Relaxed crystal structures

TlCrS2 (R-3m), relaxed in HSE06:
{"group": "R-3m", "cell": {"a": 3.621, "c": 21.975}, "sites": [["Cr", "3a", 0, 0, 0], ["Tl", "3b", 0, 0, 0.5], ["S", "6c", 0, 0, 0.2758]]}
